Relaxed point defects in MgCd4Se5 (I-4)

Each is one defect in a periodic cell, named by the atoms that it adds and removes. Nearby atoms may have rearranged, and its site needn't be the most stable one. Unless it was free, the lattice is the bulk crystal's, which may come from another functional.

Cd in place of one Se atom (Cd21Mg5Se24, charge -2), loosely relaxed in r2SCAN+rVV10:
50
Lattice="0 9.5887 0 -9.5887 0 0 -4.7944 4.7944 15.1634" pbc="T T T"
Mg -0.018 0.01 0.028
Cd -5.619 2.066 0.08
Cd -3.978 7.543 0.103
Se -7.582 0.787 1.423
Se -3.583 3.134 1.406
Se -6.01 6.454 1.417
Se -2.006 8.804 1.435
Cd -9.816 4.65 2.208
Mg -4.78 4.804 2.947
Cd -2.877 1.159 2.984
Cd -10.211 7.108 2.973
Cd -6.636 8.456 2.98
Cd -8.746 2.453 3.113
Se -6.658 3.761 4.417
Se -2.898 5.841 4.39
Se -4.769 9.606 4.495
Se -8.477 7.914 4.838
Se -10.639 1.69 4.853
Cd -1.976 3.918 5.92
Cd -7.632 5.68 5.944
Cd -5.734 1.92 6.047
Cd -3.865 7.638 6.021
Mg -9.597 9.568 6.354
Se -9.6 4.793 7.502
Se -3.843 2.943 7.606
Se -5.754 6.655 7.616
Se -11.56 8.613 7.638
Se -7.642 10.55 7.644
Cd -8.694 2.887 9.084
Mg -4.801 4.795 9.065
Cd -10.526 6.684 9.089
Cd -2.923 10.58 9.133
Cd -6.691 8.591 9.156
Se -6.71 3.885 10.494
Se -12.488 5.677 10.522
Se -8.686 7.721 10.676
Se -4.803 9.595 10.698
Se -10.542 11.466 10.672
Cd -7.733 5.707 12.119
Cd -13.309 7.607 12.137
Cd -5.855 11.595 12.146
Cd -11.513 3.848 12.173
Mg -9.628 9.588 12.178
Se -5.686 6.521 13.521
Se -7.75 10.515 13.61
Se -13.51 12.586 13.623
Se -9.603 4.791 13.718
Se -11.492 8.709 13.666
Cd -6.046 8.759 14.891
Cd -13.25 10.38 15.11

Cd in place of one Se atom (Cd21Mg5Se24, charge -4), relaxed in r2SCAN+rVV10:
50
Lattice="0 9.5887 0 -9.5887 0 0 -4.7944 4.7944 15.1634" pbc="T T T"
Mg -9.554 9.439 0.019
Cd -5.648 1.924 0.069
Cd -3.909 7.547 0.156
Cd -8.276 4.939 0.31
Se -7.604 0.712 1.43
Se -3.67 3.087 1.419
Se -5.922 6.442 1.449
Se -1.963 8.794 1.491
Cd -0.774 4.54 2.11
Cd -8.082 3.131 2.564
Cd -2.811 1.182 3.016
Mg -4.686 4.849 2.999
Cd -6.606 8.438 2.982
Cd -10.491 6.934 3.117
Se -10.337 2.049 4.454
Se -4.761 9.658 4.502
Se -6.474 3.9 4.602
Se -3.04 5.928 4.658
Se -8.568 7.901 4.726
Cd -1.943 3.885 5.914
Cd -7.651 5.793 6.005
Mg -9.637 9.782 6.038
Cd -5.735 11.501 6.11
Cd -3.98 7.789 6.199
Se -9.606 4.822 7.531
Se -11.473 8.763 7.526
Se -3.813 2.949 7.619
Se -7.734 10.556 7.569
Se -5.821 6.714 7.75
Cd -10.583 6.764 9.039
Cd -8.685 2.901 9.093
Mg -4.788 4.8 9.076
Cd -2.899 10.587 9.148
Cd -6.791 8.696 9.205
Se -6.651 3.814 10.502
Se -12.462 5.617 10.526
Se -8.724 7.692 10.692
Se -4.799 9.586 10.684
Se -10.568 11.523 10.677
Cd -7.726 5.654 12.097
Cd -13.377 7.54 12.095
Mg -9.699 9.594 12.101
Cd -5.734 11.587 12.227
Cd -11.67 13.362 12.335
Se -5.679 6.403 13.544
Se -7.853 10.612 13.457
Se -11.462 8.551 13.566
Se -9.589 4.711 13.684
Se -13.431 12.207 13.917
Cd -6.211 8.832 14.7

Cd in place of one Se atom (Cd21Mg5Se24, charge +1, atomic moments summing to 0.4 μB), relaxed in r2SCAN+rVV10:
50
Lattice="0 9.5887 0 -9.5887 0 0 -4.7944 4.7944 15.1634" pbc="T T T"
Se -1.855 8.653 1.423
Se -7.709 0.952 1.471
Cd -9.554 4.75 1.529
Se -5.713 6.67 1.531
Se -3.887 2.889 1.595
Mg -4.821 4.803 3.006
Cd -6.685 8.635 2.985
Cd -2.871 10.508 3.03
Cd -8.702 2.655 3.218
Cd -1.097 7.016 3.28
Se -6.695 3.84 4.455
Se -2.934 5.678 4.502
Se -8.583 7.701 4.601
Se -4.794 9.565 4.555
Se -10.618 1.761 4.716
Cd -5.741 1.935 6.061
Cd -11.514 3.82 6.115
Cd -7.646 5.693 6.079
Cd -3.843 7.636 6.093
Mg -9.559 9.525 6.139
Se -11.469 8.629 7.542
Se -7.689 10.523 7.531
Se -3.878 2.927 7.632
Se -9.585 4.795 7.593
Se -5.736 6.651 7.618
Mg -4.797 4.8 9.099
Cd -10.534 6.736 9.116
Cd -6.716 8.62 9.079
Cd -12.435 10.557 9.073
Cd -8.617 12.439 9.094
Se -12.509 5.75 10.541
Se -6.669 3.863 10.555
Se -4.78 9.59 10.584
Se -10.505 11.456 10.644
Se -8.634 7.723 10.659
Cd -11.465 3.874 12.049
Cd -7.631 5.757 12.096
Cd -13.357 7.698 12.093
Mg -9.565 9.597 12.107
Cd -5.718 11.526 12.082
Se -9.563 4.815 13.633
Se -11.434 8.695 13.603
Se -7.672 10.537 13.594
Se -13.439 12.624 13.579
Se -5.66 6.669 13.662
Cd -6.975 8.451 14.976
Cd -12.434 10.701 15.033
Cd -10.563 6.735 15.132
Cd -8.639 12.453 15.137
Mg -14.341 4.804 15.153

Cd in place of one Se atom (Cd21Mg5Se24, charge -1, atomic moments summing to 0.5 μB), relaxed in r2SCAN+rVV10:
50
Lattice="0 9.5887 0 -9.5887 0 0 -4.7944 4.7944 15.1634" pbc="T T T"
Cd -5.59 2.044 0.091
Cd -4 7.542 0.102
Mg -9.591 9.593 0.063
Se -3.531 3.137 1.39
Se -6.056 6.451 1.393
Se -7.624 0.918 1.463
Se -1.967 8.679 1.465
Cd -9.719 4.727 2.107
Cd -2.879 1.099 2.923
Mg -4.795 4.795 2.895
Cd -6.698 8.496 2.915
Cd -8.636 2.589 3.282
Cd -10.549 6.981 3.269
Se -4.794 9.593 4.44
Se -6.573 3.8 4.496
Se -3.041 5.788 4.519
Se -8.54 7.857 4.747
Se -10.641 1.707 4.777
Cd -1.979 3.865 5.984
Cd -7.616 5.716 5.985
Cd -3.904 7.719 6.075
Cd -5.699 11.467 6.067
Mg -9.584 9.569 6.279
Se -9.591 4.789 7.494
Se -3.847 2.911 7.64
Se -5.758 6.682 7.644
Se -11.526 8.626 7.614
Se -7.652 10.537 7.611
Cd -8.67 2.884 9.074
Mg -4.8 4.798 9.064
Cd -10.528 6.679 9.082
Cd -6.7 8.616 9.173
Cd -2.898 10.555 9.153
Se -6.712 3.915 10.498
Se -12.481 5.661 10.517
Se -8.677 7.7 10.668
Se -4.797 9.597 10.715
Se -10.527 11.483 10.665
Cd -13.335 7.573 12.116
Mg -9.602 9.591 12.119
Cd -5.826 11.632 12.123
Cd -7.713 5.726 12.151
Cd -11.503 13.434 12.18
Se -5.685 6.549 13.594
Se -11.426 8.624 13.59
Se -7.765 10.573 13.564
Se -9.594 4.789 13.733
Se -13.492 12.585 13.654
Cd -6.084 8.877 14.797
Cd -13.138 10.255 14.903

Cd in place of one Se atom (Cd21Mg5Se24, charge -3, atomic moments summing to 0.5 μB), relaxed in r2SCAN+rVV10:
50
Lattice="0 9.5887 0 -9.5887 0 0 -4.7944 4.7944 15.1634" pbc="T T T"
Mg -9.552 9.475 0.02
Cd -5.638 1.923 0.07
Cd -3.92 7.569 0.151
Cd -8.271 4.935 0.251
Se -3.663 3.08 1.427
Se -7.617 0.775 1.45
Se -5.913 6.464 1.458
Se -1.948 8.759 1.497
Cd -0.787 4.532 2.109
Cd -8.014 3.233 2.565
Cd -2.816 1.158 3.018
Mg -4.674 4.854 2.994
Cd -6.627 8.47 2.971
Cd -10.593 6.908 3.19
Se -10.332 2.024 4.441
Se -4.764 9.642 4.506
Se -6.447 3.911 4.626
Se -3.055 5.892 4.708
Se -8.596 7.865 4.69
Cd -1.918 3.839 5.925
Cd -7.658 5.793 6.01
Mg -9.627 9.757 6.028
Cd -5.738 11.485 6.113
Cd -3.963 7.794 6.213
Se -9.597 4.805 7.536
Se -11.453 8.737 7.544
Se -3.809 2.927 7.614
Se -7.735 10.541 7.572
Se -5.818 6.713 7.738
Cd -8.682 2.883 9.104
Mg -4.784 4.791 9.057
Cd -10.574 6.733 9.056
Cd -2.914 10.565 9.142
Cd -6.791 8.676 9.203
Se -6.648 3.82 10.494
Se -12.474 5.616 10.531
Se -8.718 7.68 10.692
Se -4.81 9.581 10.691
Se -10.582 11.512 10.666
Cd -7.709 5.65 12.1
Cd -13.391 7.536 12.106
Mg -9.699 9.589 12.088
Cd -5.738 11.596 12.221
Cd -11.646 13.359 12.315
Se -7.874 10.648 13.443
Se -5.704 6.449 13.573
Se -11.45 8.535 13.554
Se -9.589 4.723 13.677
Se -13.432 12.254 13.893
Cd -6.199 8.924 14.657

One interstitial Cd atom (Cd41Mg10Se50, charge +2), relaxed in r2SCAN+rVV10:
101
Lattice="-9.5887 -9.5887 -6.0654 -14.3831 4.7944 -3.0327 9.5887 0 -12.1308" pbc="T T T"
Se -12.51 -3.844 -19.774
Cd -7.654 -3.839 -18.418
Cd -11.663 -5.843 -18.337
Cd -5.72 -7.68 -18.205
Se -11.488 -0.889 -16.771
Se -7.732 0.968 -16.764
Se -9.612 -4.815 -16.709
Se -5.698 -2.919 -16.655
Se -3.839 -6.698 -16.649
Cd -2.838 -8.642 -15.167
Cd -8.673 -6.922 -15.17
Cd 0.928 -6.727 -15.177
Mg -14.409 -4.801 -15.165
Mg -4.641 -4.84 -15.161
Cd -7.707 -3.829 -15.171
Cd -0.927 -2.879 -15.166
Cd -10.772 -2.805 -15.185
Cd -6.623 -0.758 -15.185
Cd -2.831 0.97 -15.191
Se -6.642 -5.751 -13.679
Se -16.265 -5.736 -13.701
Se -12.558 -3.886 -13.655
Se -2.873 -3.862 -13.672
Se -6.66 3.852 -13.693
Se -0.926 -7.725 -13.602
Se -8.644 -1.895 -13.615
Se 0.945 -1.872 -13.62
Se -4.728 0.022 -13.603
Se -0.889 1.856 -13.615
Cd -11.544 -5.78 -12.125
Cd -1.9 -5.773 -12.13
Cd -17.235 -3.85 -12.139
Cd 1.917 -3.812 -12.135
Cd -13.441 -1.917 -12.107
Cd -3.782 -1.943 -12.113
Cd 5.757 -1.91 -12.125
Mg -9.607 0.042 -12.096
Mg 0.009 -0.029 -12.143
Cd -5.757 1.955 -12.108
Cd -5.687 -7.811 -11.98
Cd -7.631 -3.86 -11.906
Se -11.454 -0.949 -10.667
Se -1.845 -0.93 -10.655
Se -7.707 0.921 -10.668
Se 1.912 0.88 -10.699
Se -7.745 -8.67 -10.639
Se -13.458 -6.684 -10.571
Se -3.84 -6.651 -10.56
Se -19.177 -4.8 -10.63
Se -9.632 -4.828 -10.578
Se 0.01 -4.795 -10.612
Se -15.321 -2.932 -10.571
Se 3.876 -2.941 -10.588
Se -5.664 -2.895 -10.528
Se -3.851 2.921 -10.548
Mg -14.372 -4.801 -9.13
Mg -4.776 -4.801 -9.068
Cd -20.146 -2.869 -9.133
Cd -10.554 -2.852 -9.075
Cd -0.948 -2.863 -9.093
Cd -16.314 -0.956 -9.146
Cd 2.875 -1 -9.1
Cd -6.728 -0.943 -9.075
Cd -2.867 0.934 -9.109
Cd -12.431 0.968 -9.123
Cd -8.626 2.85 -9.097
Cd -8.631 -6.749 -9.05
Se -16.226 -5.78 -7.666
Se -6.666 -5.724 -7.636
Se -12.516 -3.896 -7.631
Se -2.909 -3.849 -7.634
Se -18.264 -1.838 -7.578
Se -14.401 0.023 -7.609
Se -4.788 0.003 -7.58
Se 4.8 -0.004 -7.599
Se -10.531 -7.738 -7.534
Se -8.657 -1.88 -7.541
Se 0.942 -1.876 -7.543
Se -0.956 1.848 -7.51
Se -10.518 1.864 -7.545
Cd -13.28 -1.854 -6.2
Cd -11.5 -5.776 -6.076
Cd -7.649 -3.834 -6.081
Cd -3.832 -1.934 -6.068
Mg -9.577 -0.003 -6.079
Mg 0.001 -0.032 -6.062
Cd -5.759 1.931 -6.068
Cd -15.331 1.964 -6.077
Cd -11.52 3.804 -6.066
Se -9.584 -4.797 -4.569
Se -11.444 -0.944 -4.586
Se -1.878 -0.932 -4.605
Se -7.709 0.915 -4.612
Se -5.725 -2.923 -4.524
Se -13.45 2.916 -4.497
Mg -4.802 -4.777 -3.06
Cd -6.721 -0.971 -3.059
Cd -8.614 2.847 -3.079
Cd -2.86 0.951 -3.046
Mg -14.388 4.786 -3.037
Se -4.793 -0.013 -1.537

One Mg vacancy (Cd40Mg9Se50, charge -2), relaxed in r2SCAN+rVV10:
99
Lattice="-9.5887 -9.5887 -6.0654 -14.3831 4.7944 -3.0327 9.5887 0 -12.1308" pbc="T T T"
Se -12.687 -3.966 -19.919
Cd -11.586 -5.663 -18.303
Cd -5.723 -7.663 -18.181
Cd -7.675 -3.83 -18.201
Mg -9.582 -0.002 -18.191
Se -11.477 -0.948 -16.751
Se -9.613 -4.815 -16.693
Se 0 -4.809 -16.677
Se -7.725 0.949 -16.729
Se -3.839 -6.663 -16.628
Se -5.734 -2.924 -16.629
Cd -2.798 -8.728 -15.266
Cd 1.026 -6.851 -15.28
Cd -8.634 -6.727 -15.159
Mg -14.382 -4.798 -15.201
Mg -4.789 -4.807 -15.171
Cd -10.557 -2.865 -15.179
Cd -0.957 -2.873 -15.177
Cd -6.729 -0.935 -15.176
Cd -2.92 1.063 -15.245
Se -6.492 3.958 -13.855
Se -16.246 -5.724 -13.698
Se -6.664 -5.735 -13.686
Se -12.513 -3.875 -13.695
Se -2.924 -3.862 -13.689
Se -0.915 -7.723 -13.64
Se -8.665 -1.878 -13.602
Se 0.93 -1.872 -13.602
Se -4.8 0.017 -13.646
Se -0.953 1.865 -13.6
Cd -1.917 -5.788 -12.168
Cd 1.948 -3.845 -12.153
Cd -5.822 2.055 -12.243
Cd -5.77 -7.683 -12.102
Cd -11.522 -5.761 -12.114
Cd -17.261 -3.845 -12.126
Cd -7.665 -3.84 -12.129
Cd -13.416 -1.939 -12.126
Cd -3.843 -1.915 -12.143
Cd 5.859 -1.882 -12.052
Mg -9.588 0.007 -12.131
Mg -0.003 0.01 -12.139
Se -11.46 -0.93 -10.653
Se -1.871 -0.934 -10.658
Se -7.707 0.947 -10.681
Se 1.877 0.926 -10.657
Se -7.713 -8.667 -10.623
Se -3.851 -6.662 -10.573
Se -19.195 -4.791 -10.618
Se -9.58 -4.814 -10.593
Se 0.001 -4.797 -10.618
Se -15.315 -2.921 -10.564
Se -5.723 -2.924 -10.566
Se 3.871 -2.925 -10.583
Se -3.874 2.92 -10.607
Se -13.445 -6.679 -10.542
Mg -14.375 -4.793 -9.085
Mg -4.8 -4.804 -9.088
Cd -10.554 -2.875 -9.084
Cd -0.954 -2.858 -9.087
Cd -16.319 -0.956 -9.086
Cd 2.883 -0.971 -9.098
Cd -6.73 -0.943 -9.118
Cd -12.447 0.965 -9.074
Cd -2.873 0.99 -9.127
Cd -8.635 2.863 -9.097
Cd -8.72 -6.793 -8.994
Cd -20.246 -2.917 -9.017
Se -16.258 -5.731 -7.621
Se -6.66 -5.747 -7.632
Se -12.508 -3.869 -7.607
Se -2.923 -3.853 -7.623
Se -14.397 0.021 -7.562
Se -4.791 0.002 -7.581
Se 4.818 0.017 -7.594
Se -18.262 -1.878 -7.547
Se -8.651 -1.868 -7.537
Se 0.936 -1.866 -7.524
Se -10.521 1.892 -7.516
Se -0.936 1.862 -7.528
Se -10.42 -7.89 -7.376
Cd -11.464 -5.859 -6.144
Cd -7.661 -3.862 -6.08
Cd -13.419 -1.923 -6.055
Mg -9.6 0.002 -6.064
Cd -3.807 -1.913 -6.029
Mg 0.003 0.001 -6.023
Cd -5.747 1.941 -6.046
Cd -15.253 1.996 -5.959
Cd -11.644 3.766 -5.953
Se -11.466 -0.92 -4.579
Se -1.87 -0.917 -4.555
Se -7.721 0.934 -4.592
Se -5.73 -2.926 -4.511
Se -13.551 3.096 -4.344
Cd -6.708 -0.955 -3.029
Cd -8.656 2.871 -3.019
Cd -2.74 1.028 -2.916
Se -4.779 -0.003 -1.519

One Cd vacancy (Cd39Mg10Se50, charge -2), relaxed in r2SCAN+rVV10:
99
Lattice="-9.5887 -9.5887 -6.0654 -14.3831 4.7944 -3.0327 9.5887 0 -12.1308" pbc="T T T"
Mg -14.311 -4.745 -21.146
Se -12.644 -3.682 -19.602
Cd -11.586 -5.644 -18.285
Cd -5.733 -7.645 -18.179
Cd -7.677 -3.823 -18.195
Mg -9.677 -0.044 -18.145
Se -11.637 -1.013 -16.913
Se -9.61 -4.791 -16.683
Se -7.734 0.922 -16.739
Se -3.848 -6.677 -16.624
Se -5.724 -2.925 -16.629
Se 0.112 -5.015 -16.479
Cd -10.605 -2.728 -15.292
Cd -8.632 -6.707 -15.175
Mg -4.771 -4.802 -15.156
Mg -14.408 -4.703 -15.243
Cd -0.9 -2.979 -15.226
Cd -6.742 -0.958 -15.167
Cd -2.851 0.968 -15.154
Cd -2.742 -8.579 -15.084
Se -0.722 -7.649 -13.755
Se -16.238 -5.705 -13.704
Se -6.665 -5.729 -13.687
Se -12.491 -3.852 -13.734
Se -2.902 -3.882 -13.683
Se -6.678 3.866 -13.699
Se -8.683 -1.88 -13.617
Se 0.924 -1.879 -13.598
Se -4.799 -0.005 -13.637
Se -0.934 1.89 -13.578
Cd 1.999 -3.945 -12.267
Cd -1.865 -5.903 -12.245
Cd -11.518 -5.723 -12.162
Cd -13.417 -1.927 -12.18
Cd -5.739 -7.663 -12.116
Cd -17.251 -3.824 -12.134
Cd -7.668 -3.825 -12.142
Cd -3.824 -1.965 -12.136
Cd 5.757 -1.939 -12.121
Mg -9.589 0.001 -12.141
Mg 0.004 -0.007 -12.142
Cd -5.753 1.958 -12.123
Se 0.013 -4.802 -10.672
Se -11.461 -0.939 -10.663
Se -1.872 -0.935 -10.659
Se -7.718 0.924 -10.652
Se 1.874 0.933 -10.662
Se -7.719 -8.648 -10.646
Se -13.437 -6.658 -10.572
Se -3.841 -6.651 -10.58
Se -19.185 -4.761 -10.589
Se -9.587 -4.799 -10.599
Se -15.291 -2.921 -10.575
Se -5.728 -2.934 -10.558
Se 3.844 -2.943 -10.59
Se -3.856 2.928 -10.564
Mg -14.364 -4.788 -9.085
Mg -4.807 -4.819 -9.075
Cd -10.554 -2.86 -9.071
Cd -0.944 -2.901 -9.13
Cd -16.331 -0.981 -9.093
Cd -6.743 -0.98 -9.083
Cd 2.871 -0.975 -9.117
Cd -12.442 0.961 -9.101
Cd -2.862 0.971 -9.116
Cd -8.618 2.878 -9.094
Cd -8.613 -6.72 -9.035
Cd -20.286 -2.917 -8.972
Se -16.252 -5.721 -7.628
Se -6.661 -5.721 -7.58
Se -12.495 -3.885 -7.594
Se -2.911 -3.866 -7.632
Se -14.382 -0.001 -7.575
Se -4.793 -0.002 -7.578
Se 4.801 0.004 -7.599
Se -10.518 -7.699 -7.495
Se -18.264 -1.873 -7.542
Se -8.659 -1.894 -7.502
Se 0.928 -1.876 -7.54
Se -10.516 1.879 -7.525
Se -0.924 1.87 -7.532
Mg -9.593 -0.006 -6.052
Mg 0.008 0.001 -6.061
Cd -5.754 1.952 -6.066
Cd -7.785 -3.907 -5.955
Cd -3.845 -1.951 -6.049
Cd -13.399 -1.935 -6.046
Cd -15.348 1.941 -6.044
Cd -11.519 3.844 -6.041
Cd -11.398 -5.688 -5.933
Se -11.449 -0.943 -4.566
Se -1.873 -0.923 -4.594
Se -7.711 0.94 -4.593
Se -5.734 -2.936 -4.51
Se -13.459 2.936 -4.481
Cd -6.738 -0.986 -3.037
Cd -2.833 0.985 -3.011
Cd -8.642 2.872 -3.023
Se -4.797 0.002 -1.525
